Relaxed structures from a DFT study of SiI3N(C(CH3)(NCH3))(CH3) adsorbed on Si-terminated CoSi2(111)

They can include metastable forms and reference structures, such as a clean host or a free molecule. Learned potentials proposed many of the starting structures, and made any amorphous part.

A slab (C4Co48H9I3N2Si97), relaxed in rev-vdW-DF2 with the first 72 atoms held:
163
Lattice="13.1029 0 0 -6.5515 11.3475 0 0 0 30" pbc="T T F"
Si 4.368 0 6
Si 10.919 0 6
Si 1.092 1.891 6
Si 7.643 1.891 6
Si -2.184 3.783 6
Si 4.368 3.783 6
Si 1.092 5.674 6
Si 7.643 5.674 6
Si -2.184 7.565 6
Si 4.368 7.565 6
Si -5.46 9.456 6
Si 1.092 9.456 6
Co 2.184 0 6.772
Co 8.735 0 6.772
Co -1.092 1.891 6.772
Co 5.46 1.891 6.772
Co 2.184 3.783 6.772
Co 8.735 3.783 6.772
Co -1.092 5.674 6.772
Co 5.459 5.674 6.772
Co -4.368 7.565 6.772
Co 2.184 7.565 6.772
Co -1.092 9.456 6.772
Co 5.459 9.456 6.772
Si 0 0 7.544
Si 6.551 0 7.544
Si 3.276 1.891 7.544
Si 9.827 1.891 7.544
Si 0 3.783 7.544
Si 6.551 3.783 7.544
Si -3.276 5.674 7.544
Si 3.276 5.674 7.544
Si 0 7.565 7.544
Si 6.551 7.565 7.544
Si -3.276 9.456 7.544
Si 3.276 9.456 7.544
Si 2.184 0 9.088
Si 8.735 0 9.088
Si -1.092 1.891 9.088
Si 5.46 1.891 9.088
Si 2.184 3.783 9.088
Si 8.735 3.783 9.088
Si -1.092 5.674 9.088
Si 5.459 5.674 9.088
Si -4.368 7.565 9.088
Si 2.184 7.565 9.088
Si -1.092 9.456 9.088
Si 5.459 9.456 9.088
Co 0 0 9.861
Co 6.551 0 9.861
Co 3.276 1.891 9.861
Co 9.827 1.891 9.861
Co 0 3.783 9.861
Co 6.551 3.783 9.861
Co -3.276 5.674 9.861
Co 3.276 5.674 9.861
Co 0 7.565 9.861
Co 6.551 7.565 9.861
Co -3.276 9.456 9.861
Co 3.276 9.456 9.861
Si 4.368 0 10.633
Si 10.919 0 10.633
Si 1.092 1.891 10.633
Si 7.643 1.891 10.633
Si -2.184 3.783 10.633
Si 4.368 3.783 10.633
Si 1.092 5.674 10.633
Si 7.643 5.674 10.633
Si -2.184 7.565 10.633
Si 4.368 7.565 10.633
Si -5.46 9.456 10.633
Si 1.092 9.456 10.633
Si 3.277 1.885 12.181
Si 9.819 1.889 12.186
Si 0.002 3.779 12.186
Si 6.547 3.779 12.188
Si 3.273 5.665 12.185
Si 9.826 5.674 12.184
Si -0.001 7.561 12.186
Si 6.55 7.562 12.185
Si 3.269 9.45 12.184
Si -3.277 9.453 12.185
Si -0.005 11.344 12.186
Si 6.551 11.343 12.187
Co 1.097 1.887 12.938
Co 7.635 1.888 12.94
Co 4.365 3.776 12.944
Co 10.917 3.782 12.935
Co 1.092 5.67 12.94
Co 7.643 5.673 12.938
Co -2.185 7.563 12.939
Co 4.362 7.557 12.935
Co -5.458 9.454 12.936
Co 1.088 9.453 12.941
Co -2.187 11.341 12.942
Co 4.36 11.342 12.934
Si 2.185 0 13.727
Si 5.448 1.886 13.729
Si 12.008 1.887 13.696
Si 2.185 3.775 13.723
Si 8.731 3.778 13.717
Si -1.092 5.671 13.717
Si 5.459 5.669 13.715
Si -4.366 7.565 13.724
Si 2.181 7.562 13.723
Si -1.094 9.452 13.725
Si 5.458 9.452 13.705
Si 2.175 11.345 13.722
Si 4.35 11.338 15.249
Si 1.103 1.896 15.26
Si 7.623 1.885 15.256
Si -2.189 3.79 15.251
Si 4.355 3.776 15.273
Si 1.095 5.674 15.253
Si 7.652 5.683 15.252
Si -2.183 7.564 15.256
Si 4.364 7.563 15.25
Si -5.448 9.459 15.251
Si 1.091 9.453 15.258
Si -2.187 11.344 15.265
Co 2.19 0.019 16.039
Co 8.723 -0.001 16.029
Co 5.419 1.887 16.035
Co 11.997 1.888 15.98
Co 2.188 3.768 16.027
Co 8.735 3.778 16.018
Co -1.09 5.676 16.018
Co 5.463 5.677 16.01
Co -4.366 7.569 16.031
Co 2.181 7.561 16.028
Co -1.089 9.449 16.026
Co 5.461 9.447 15.997
Si 13.088 0.006 16.623
Si 6.559 3.783 16.649
Si 6.536 0.004 16.71
Si 9.82 1.886 16.695
Si -0.005 3.775 16.659
Si 3.275 5.672 16.694
Si 9.827 5.67 16.716
Si 0 7.561 16.715
Si 6.551 7.564 16.706
Si -3.27 9.46 16.699
Si 3.275 9.454 16.707
Si 3.254 1.865 16.942
H 4.489 4.044 18.789
N 3.269 2.263 18.889
H 5.338 2.484 18.927
H -5.146 10.889 18.878
C 4.459 3.048 19.264
H 1.357 4.425 19.401
C 2.163 2.483 19.608
H 2.868 0.107 19.72
C 1.772 0.076 19.763
N 1.27 1.472 19.816
I 4.866 11.025 19.885
I -1.651 3.613 19.953
C 1.88 3.835 20.179
H 4.513 3.159 20.356
H 2.805 4.373 20.404
Si -0.355 1.621 20.567
H -5.101 10.896 20.674
H 1.262 3.806 21.084
I 0.058 1.569 23.006

A slab (C4Co48H9I3N2Si97), relaxed in rev-vdW-DF2 with the first 72 atoms held:
163
Lattice="13.1029 0 0 -6.5515 11.3475 0 0 0 30" pbc="T T F"
Si 4.368 0 6
Si 10.919 0 6
Si 1.092 1.891 6
Si 7.643 1.891 6
Si -2.184 3.783 6
Si 4.368 3.783 6
Si 1.092 5.674 6
Si 7.643 5.674 6
Si -2.184 7.565 6
Si 4.368 7.565 6
Si -5.46 9.456 6
Si 1.092 9.456 6
Co 2.184 0 6.772
Co 8.735 0 6.772
Co -1.092 1.891 6.772
Co 5.46 1.891 6.772
Co 2.184 3.783 6.772
Co 8.735 3.783 6.772
Co -1.092 5.674 6.772
Co 5.459 5.674 6.772
Co -4.368 7.565 6.772
Co 2.184 7.565 6.772
Co -1.092 9.456 6.772
Co 5.459 9.456 6.772
Si 0 0 7.544
Si 6.551 0 7.544
Si 3.276 1.891 7.544
Si 9.827 1.891 7.544
Si 0 3.783 7.544
Si 6.551 3.783 7.544
Si -3.276 5.674 7.544
Si 3.276 5.674 7.544
Si 0 7.565 7.544
Si 6.551 7.565 7.544
Si -3.276 9.456 7.544
Si 3.276 9.456 7.544
Si 2.184 0 9.088
Si 8.735 0 9.088
Si -1.092 1.891 9.088
Si 5.46 1.891 9.088
Si 2.184 3.783 9.088
Si 8.735 3.783 9.088
Si -1.092 5.674 9.088
Si 5.459 5.674 9.088
Si -4.368 7.565 9.088
Si 2.184 7.565 9.088
Si -1.092 9.456 9.088
Si 5.459 9.456 9.088
Co 0 0 9.861
Co 6.551 0 9.861
Co 3.276 1.891 9.861
Co 9.827 1.891 9.861
Co 0 3.783 9.861
Co 6.551 3.783 9.861
Co -3.276 5.674 9.861
Co 3.276 5.674 9.861
Co 0 7.565 9.861
Co 6.551 7.565 9.861
Co -3.276 9.456 9.861
Co 3.276 9.456 9.861
Si 4.368 0 10.633
Si 10.919 0 10.633
Si 1.092 1.891 10.633
Si 7.643 1.891 10.633
Si -2.184 3.783 10.633
Si 4.368 3.783 10.633
Si 1.092 5.674 10.633
Si 7.643 5.674 10.633
Si -2.184 7.565 10.633
Si 4.368 7.565 10.633
Si -5.46 9.456 10.633
Si 1.092 9.456 10.633
Si 0 0.002 12.18
Si 3.28 1.904 12.189
Si 9.822 1.892 12.186
Si -0.016 3.778 12.187
Si 6.546 3.789 12.179
Si 3.275 5.673 12.182
Si 9.816 5.669 12.19
Si 0 7.555 12.185
Si 6.547 7.555 12.186
Si -3.277 9.445 12.181
Si 3.278 9.449 12.187
Si 0.002 11.335 12.187
Co 10.919 0.002 12.927
Co 1.088 1.895 12.934
Co 7.638 1.893 12.939
Co 10.901 3.78 12.948
Co 1.091 5.663 12.935
Co -2.181 7.555 12.932
Co 4.366 7.559 12.948
Co 1.097 9.438 12.941
Co 7.643 9.454 12.925
Co -2.189 11.337 12.925
Co 4.373 3.804 12.97
Co 7.639 5.67 12.955
Si 2.184 0.009 13.702
Si 5.451 1.886 13.682
Si 12.005 1.894 13.721
Si 2.185 3.777 13.722
Si 8.714 3.78 13.742
Si -1.1 5.663 13.721
Si 2.185 7.543 13.733
Si -4.364 7.563 13.714
Si -1.089 9.449 13.715
Si 5.459 9.461 13.706
Si 2.182 11.338 13.699
Si 5.469 5.687 13.77
Si 10.91 0.01 15.239
Si 1.052 5.652 15.238
Si -2.163 7.553 15.245
Si -5.444 9.481 15.222
Si -2.19 11.319 15.24
Si 1.069 1.892 15.251
Si 7.64 1.87 15.258
Si 4.395 3.819 15.285
Si 10.861 3.776 15.271
Si 7.619 5.683 15.283
Si 4.359 7.586 15.251
Si 1.107 9.4 15.261
Co 2.176 0.003 16.001
Co 5.449 1.863 15.952
Co 11.98 1.895 16.025
Co 2.183 3.77 16.022
Co -1.114 5.648 16.025
Co -4.33 7.575 16.011
Co -1.078 9.43 16.021
Co 5.453 9.48 16.004
Co 2.176 11.32 15.986
Co 8.64 3.785 16.062
Co 5.492 5.792 16.119
Co 2.215 7.482 16.053
Si 6.64 7.69 16.638
Si 0.002 0.014 16.709
Si 3.289 1.881 16.665
Si 9.79 1.89 16.698
Si -0.003 3.767 16.706
Si 9.813 5.66 16.712
Si 0.015 7.533 16.721
Si -3.266 9.473 16.708
Si 3.264 9.451 16.678
Si -0.016 11.336 16.659
Si 3.271 5.571 16.809
Si 6.438 3.72 16.863
N 4.71 5.608 18.021
H 3.92 7.505 18.505
C 5.552 4.474 18.555
H 7.25 5.81 18.871
C 4.593 6.759 18.95
H 2.8 4.358 19.026
H 5.564 7.244 19.13
N 4.725 3.49 19.31
C 6.692 5.032 19.415
H 7.408 4.232 19.647
I 7.589 1.382 19.663
C 3.408 3.915 19.828
H 4.165 6.445 19.912
I 3.828 0.222 19.999
H 2.854 3.031 20.176
Si 5.331 2.168 20.255
H 6.328 5.442 20.369
H 3.488 4.618 20.675
I 5.381 2.793 22.663

A slab (C4Co48H9I3N2Si97), relaxed in rev-vdW-DF2 with the first 72 atoms held:
163
Lattice="13.1029 0 0 -6.5515 11.3475 0 0 0 30" pbc="T T F"
Si 4.368 0 6
Si 10.919 0 6
Si 1.092 1.891 6
Si 7.643 1.891 6
Si -2.184 3.783 6
Si 4.368 3.783 6
Si 1.092 5.674 6
Si 7.643 5.674 6
Si -2.184 7.565 6
Si 4.368 7.565 6
Si -5.46 9.456 6
Si 1.092 9.456 6
Co 2.184 0 6.772
Co 8.735 0 6.772
Co -1.092 1.891 6.772
Co 5.46 1.891 6.772
Co 2.184 3.783 6.772
Co 8.735 3.783 6.772
Co -1.092 5.674 6.772
Co 5.459 5.674 6.772
Co -4.368 7.565 6.772
Co 2.184 7.565 6.772
Co -1.092 9.456 6.772
Co 5.459 9.456 6.772
Si 0 0 7.544
Si 6.551 0 7.544
Si 3.276 1.891 7.544
Si 9.827 1.891 7.544
Si 0 3.783 7.544
Si 6.551 3.783 7.544
Si -3.276 5.674 7.544
Si 3.276 5.674 7.544
Si 0 7.565 7.544
Si 6.551 7.565 7.544
Si -3.276 9.456 7.544
Si 3.276 9.456 7.544
Si 2.184 0 9.088
Si 8.735 0 9.088
Si -1.092 1.891 9.088
Si 5.46 1.891 9.088
Si 2.184 3.783 9.088
Si 8.735 3.783 9.088
Si -1.092 5.674 9.088
Si 5.459 5.674 9.088
Si -4.368 7.565 9.088
Si 2.184 7.565 9.088
Si -1.092 9.456 9.088
Si 5.459 9.456 9.088
Co 0 0 9.861
Co 6.551 0 9.861
Co 3.276 1.891 9.861
Co 9.827 1.891 9.861
Co 0 3.783 9.861
Co 6.551 3.783 9.861
Co -3.276 5.674 9.861
Co 3.276 5.674 9.861
Co 0 7.565 9.861
Co 6.551 7.565 9.861
Co -3.276 9.456 9.861
Co 3.276 9.456 9.861
Si 4.368 0 10.633
Si 10.919 0 10.633
Si 1.092 1.891 10.633
Si 7.643 1.891 10.633
Si -2.184 3.783 10.633
Si 4.368 3.783 10.633
Si 1.092 5.674 10.633
Si 7.643 5.674 10.633
Si -2.184 7.565 10.633
Si 4.368 7.565 10.633
Si -5.46 9.456 10.633
Si 1.092 9.456 10.633
Si 3.277 1.884 12.188
Si 9.825 1.883 12.185
Si -0.001 3.781 12.184
Si 6.553 3.78 12.185
Si 3.275 5.672 12.185
Si 9.826 5.672 12.187
Si -0.005 7.565 12.187
Si 6.549 7.56 12.185
Si -3.281 9.45 12.181
Si 3.271 9.451 12.187
Si -0.005 11.338 12.187
Si 6.549 11.342 12.185
Co 1.09 1.89 12.931
Co 7.639 1.882 12.935
Co 4.369 3.781 12.936
Co 10.918 3.775 12.932
Co 1.09 5.674 12.934
Co 7.644 5.673 12.937
Co -2.188 7.564 12.947
Co 4.366 7.562 12.938
Co 7.638 9.449 12.941
Co 1.088 9.453 12.943
Co -2.185 11.337 12.949
Co 4.365 11.341 12.94
Si 5.458 1.888 13.714
Si 12.011 1.883 13.717
Si 2.183 3.78 13.711
Si 8.733 3.778 13.709
Si -1.094 5.668 13.71
Si 5.461 5.675 13.721
Si -4.367 7.568 13.73
Si 2.182 7.563 13.723
Si -1.097 9.451 13.735
Si 5.456 9.452 13.723
Si -4.369 11.339 13.707
Si 2.18 11.342 13.726
Si 1.087 1.889 15.242
Si 4.373 3.796 15.248
Si 10.922 3.765 15.242
Si 1.096 5.676 15.248
Si 7.646 5.687 15.25
Si 7.643 1.884 15.25
Si -2.177 7.569 15.274
Si 4.366 7.564 15.254
Si 1.088 9.453 15.261
Si 7.641 9.453 15.268
Si -2.183 11.328 15.282
Si 4.36 11.345 15.256
Co 5.46 1.895 16.009
Co 12.01 1.884 16.023
Co 2.178 3.787 16.01
Co 8.726 3.774 16.004
Co -1.088 5.657 16.003
Co 5.467 5.677 16.028
Co -4.348 7.59 16.04
Co 2.187 7.563 16.026
Co -1.102 9.445 16.045
Co 5.447 9.453 16.024
Co -4.363 11.331 15.996
Co 2.179 11.34 16.032
Si 3.268 1.906 16.627
Si 9.825 5.647 16.627
Si 0.009 0 16.675
Si 6.546 0.001 16.703
Si 9.823 1.889 16.708
Si -0.001 3.773 16.709
Si 6.551 3.781 16.706
Si 3.277 5.67 16.709
Si 0.006 7.55 16.692
Si 6.563 7.566 16.697
Si 3.272 9.452 16.72
Si -3.268 9.471 16.918
H 4.07 0.325 18.611
H -3.468 7.025 18.669
N -3.165 9.716 18.846
H -1.758 7.355 18.921
H 2.392 0.227 19.21
C -3.16 11.123 19.279
C -2.739 7.396 19.424
I 6.543 9.591 19.733
C -3.12 8.778 19.773
H -2.756 6.72 20.284
H -2.79 11.197 20.309
N -3.417 9.072 21.105
H -1.452 8.633 21.742
Si -5.019 9.562 21.652
C -2.48 8.544 22.119
H -2.686 7.497 22.389
I 1.703 0.391 22.805
H -2.562 9.157 23.027
I 7.34 7.877 23.307

A slab (C4Co48H9I3N2Si97), relaxed in rev-vdW-DF2 with the first 72 atoms held:
163
Lattice="13.1029 0 0 -6.5515 11.3475 0 0 0 30" pbc="T T F"
Si 4.368 0 6
Si 10.919 0 6
Si 1.092 1.891 6
Si 7.643 1.891 6
Si -2.184 3.783 6
Si 4.368 3.783 6
Si 1.092 5.674 6
Si 7.643 5.674 6
Si -2.184 7.565 6
Si 4.368 7.565 6
Si -5.46 9.456 6
Si 1.092 9.456 6
Co 2.184 0 6.772
Co 8.735 0 6.772
Co -1.092 1.891 6.772
Co 5.46 1.891 6.772
Co 2.184 3.783 6.772
Co 8.735 3.783 6.772
Co -1.092 5.674 6.772
Co 5.459 5.674 6.772
Co -4.368 7.565 6.772
Co 2.184 7.565 6.772
Co -1.092 9.456 6.772
Co 5.459 9.456 6.772
Si 0 0 7.544
Si 6.551 0 7.544
Si 3.276 1.891 7.544
Si 9.827 1.891 7.544
Si 0 3.783 7.544
Si 6.551 3.783 7.544
Si -3.276 5.674 7.544
Si 3.276 5.674 7.544
Si 0 7.565 7.544
Si 6.551 7.565 7.544
Si -3.276 9.456 7.544
Si 3.276 9.456 7.544
Si 2.184 0 9.088
Si 8.735 0 9.088
Si -1.092 1.891 9.088
Si 5.46 1.891 9.088
Si 2.184 3.783 9.088
Si 8.735 3.783 9.088
Si -1.092 5.674 9.088
Si 5.459 5.674 9.088
Si -4.368 7.565 9.088
Si 2.184 7.565 9.088
Si -1.092 9.456 9.088
Si 5.459 9.456 9.088
Co 0 0 9.861
Co 6.551 0 9.861
Co 3.276 1.891 9.861
Co 9.827 1.891 9.861
Co 0 3.783 9.861
Co 6.551 3.783 9.861
Co -3.276 5.674 9.861
Co 3.276 5.674 9.861
Co 0 7.565 9.861
Co 6.551 7.565 9.861
Co -3.276 9.456 9.861
Co 3.276 9.456 9.861
Si 4.368 0 10.633
Si 10.919 0 10.633
Si 1.092 1.891 10.633
Si 7.643 1.891 10.633
Si -2.184 3.783 10.633
Si 4.368 3.783 10.633
Si 1.092 5.674 10.633
Si 7.643 5.674 10.633
Si -2.184 7.565 10.633
Si 4.368 7.565 10.633
Si -5.46 9.456 10.633
Si 1.092 9.456 10.633
Si 0 -0.001 12.184
Si 3.273 1.888 12.185
Si 9.823 1.892 12.186
Si -0.003 3.78 12.186
Si 6.545 3.78 12.181
Si 3.275 5.667 12.186
Si 9.821 5.667 12.185
Si -0.003 7.556 12.184
Si 6.551 7.56 12.188
Si 3.278 9.448 12.186
Si -3.278 9.453 12.185
Si -0.003 11.345 12.187
Co 4.364 0 12.936
Co 1.091 1.89 12.939
Co 7.637 1.894 12.939
Co 4.363 3.776 12.942
Co 10.916 3.781 12.94
Co 1.091 5.668 12.94
Co 7.639 5.668 12.945
Co -2.188 7.556 12.935
Co 4.369 7.556 12.94
Co 1.091 9.447 12.934
Co -5.461 9.456 12.938
Co 4.367 11.345 12.935
Si 2.183 0.001 13.724
Si 5.459 1.892 13.727
Si 12.008 1.89 13.717
Si 2.181 3.779 13.725
Si 8.728 3.78 13.723
Si -1.093 5.67 13.723
Si 5.461 5.661 13.729
Si 2.186 7.556 13.722
Si 8.732 7.562 13.714
Si -1.095 9.453 13.705
Si 5.458 9.45 13.716
Si 2.182 11.343 13.696
Si 1.093 9.436 15.249
Si 4.364 0.011 15.25
Si 10.928 0 15.251
Si 1.09 1.891 15.256
Si 7.643 1.904 15.261
Si -2.186 3.786 15.253
Si 4.366 3.778 15.265
Si 1.09 5.672 15.258
Si 7.644 5.661 15.273
Si 4.373 7.544 15.256
Si -2.184 7.561 15.251
Si -5.456 9.469 15.251
Co 2.186 0.004 16.032
Co -1.093 1.894 16.017
Co 5.472 1.905 16.038
Co 2.176 3.782 16.026
Co 8.72 3.78 16.028
Co 5.477 5.636 16.035
Co -1.093 5.67 16.028
Co -4.367 7.571 16.009
Co 2.19 7.553 16.028
Co -1.101 9.453 15.997
Co 5.456 9.455 16.017
Co 2.188 11.335 15.98
Si 6.549 7.572 16.648
Si 0.014 11.337 16.622
Si 3.276 1.898 16.7
Si 9.822 1.886 16.663
Si -0.003 3.78 16.715
Si -3.276 5.673 16.694
Si 3.288 5.662 16.71
Si 0 7.564 16.707
Si 3.275 9.447 16.693
Si -3.277 9.456 16.706
Si 6.548 11.346 16.716
Si 6.538 3.747 16.94
H 7.911 5.847 18.842
H 6.13 5.898 18.849
H 5.465 0.942 18.88
N 6.874 3.956 18.899
C 7.003 5.376 19.26
C 7.6 3.112 19.633
H 9.443 4.201 19.636
H 5.202 2.503 19.69
C 5.731 1.545 19.756
N 7.19 1.823 19.82
I 10.512 0.372 19.909
I 0.576 9.714 19.896
C 8.826 3.608 20.332
H 7.003 5.496 20.352
Si 8.144 0.496 20.564
H 5.43 1.017 20.674
H 9.435 2.804 20.753
H 8.535 4.262 21.169
I 7.93 0.83 23.006
